Relaxed structures: ZnO/Mg0.125Cd0.125Zn0.75O on ZnO(10−10)

Each layer is strained to the substrate's lattice, and an alloy is one quasirandom cell.

A superlattice of the two layers (Cd4Mg4O64Zn56), relaxed in r2SCAN:
128
Lattice="10.428 0 0 0 6.456 0 0 0 22.7222" pbc="T T T"
O 5.935 1.61 0.907
Zn 9.049 1.608 0.917
O 0.677 4.838 0.892
Zn 3.875 4.834 0.881
O 5.854 4.837 0.873
Zn 9.12 4.837 0.875
Zn 3.96 1.609 0.977
O 0.576 1.61 1.128
O 3.263 3.23 1.847
Zn 6.506 3.248 1.846
O 8.475 3.248 1.849
O 3.264 6.443 1.845
Zn 6.505 6.428 1.846
O 8.474 6.425 1.85
Zn 1.283 3.252 1.908
Zn 1.284 6.425 1.908
Zn 3.896 3.225 3.713
O 5.872 3.228 3.712
Zn 9.108 3.229 3.715
Zn 3.896 6.455 3.712
O 5.872 6.454 3.712
Zn 9.108 6.451 3.714
O 0.654 3.239 3.767
O 0.654 6.442 3.767
O 3.264 1.612 4.648
O 3.265 4.841 4.633
Zn 1.284 1.613 4.676
Zn 6.504 1.613 4.654
O 8.48 1.612 4.658
Zn 1.29 4.841 4.7
Zn 6.505 4.841 4.656
O 8.476 4.84 4.663
O 0.658 1.619 6.546
Zn 3.894 1.62 6.516
O 5.872 1.618 6.527
Zn 9.109 1.617 6.531
O 0.647 4.847 6.549
Zn 3.906 4.847 6.485
O 5.88 4.846 6.527
Zn 9.103 4.846 6.529
O 3.266 3.249 7.423
O 3.266 6.445 7.422
Zn 1.29 0.001 7.474
Zn 6.5 0.005 7.473
O 8.473 0.004 7.471
Zn 1.29 3.238 7.473
Zn 6.5 3.232 7.474
O 8.473 3.231 7.469
O 0.647 3.27 9.327
Zn 3.897 3.267 9.282
Zn 9.103 3.256 9.331
O 0.649 6.429 9.329
Zn 3.896 6.43 9.28
Zn 9.105 6.435 9.334
O 5.875 0.007 9.351
O 5.876 3.235 9.352
O 3.191 1.621 10.055
Zn 1.226 1.624 10.222
Zn 6.561 1.62 10.261
O 8.531 1.619 10.274
Zn 1.298 4.846 10.312
O 3.288 4.849 10.308
Zn 6.492 4.849 10.308
O 8.468 4.845 10.312
O 0.678 1.61 12.103
Cd 3.907 1.625 12.089
O 6.081 1.618 12.167
Zn 9.108 1.625 12.169
O 5.883 4.85 12.195
Mg 9.107 4.839 12.161
O 0.632 4.866 12.16
Zn 3.897 4.863 12.199
Mg 1.239 0.018 13.097
Zn 1.237 3.232 13.077
O 8.517 3.247 13.122
O 8.532 6.444 13.118
Zn 6.549 3.248 13.153
O 3.204 3.337 13.209
O 3.186 6.377 13.211
Zn 6.562 6.447 13.152
O 0.592 0.139 14.915
O 0.591 3.075 14.915
Zn 3.943 0.031 15.006
O 5.927 0.007 15.019
Zn 9.066 0.037 15.017
Zn 3.935 3.2 15.013
O 5.921 3.219 15.021
Zn 9.064 3.188 15.013
O 3.429 4.846 15.903
Zn 1.295 1.6 16
O 3.295 1.614 16.025
Zn 6.492 1.614 16.018
O 8.459 1.612 16.032
Cd 1.25 4.838 15.968
Zn 6.551 4.84 15.967
O 8.548 4.84 15.988
O 0.648 1.629 17.867
Zn 3.878 1.629 17.921
O 5.867 1.614 17.899
Mg 9.116 1.603 17.873
O 6.131 4.837 17.888
Zn 9.06 4.841 17.917
O 0.618 4.83 18.031
Cd 3.952 4.848 17.985
Zn 1.225 0.027 18.878
Zn 6.552 0.029 18.877
O 8.517 0.031 18.861
Mg 1.227 3.204 18.896
Zn 6.564 3.194 18.877
O 8.532 3.184 18.861
O 3.193 0.141 19.001
O 3.176 3.105 19
O 5.922 3.22 20.739
O 0.588 3.306 20.719
O 0.585 6.347 20.721
O 5.915 6.441 20.741
Zn 3.941 3.213 20.796
Zn 9.061 3.234 20.764
Zn 9.057 6.434 20.756
Zn 3.933 6.451 20.805
Zn 6.494 1.601 21.737
O 8.488 1.604 21.742
Zn 1.282 4.822 21.726
O 3.273 4.831 21.723
Zn 6.494 4.831 21.732
O 8.459 4.835 21.742
Cd 1.31 1.599 21.817
O 3.489 1.608 21.811
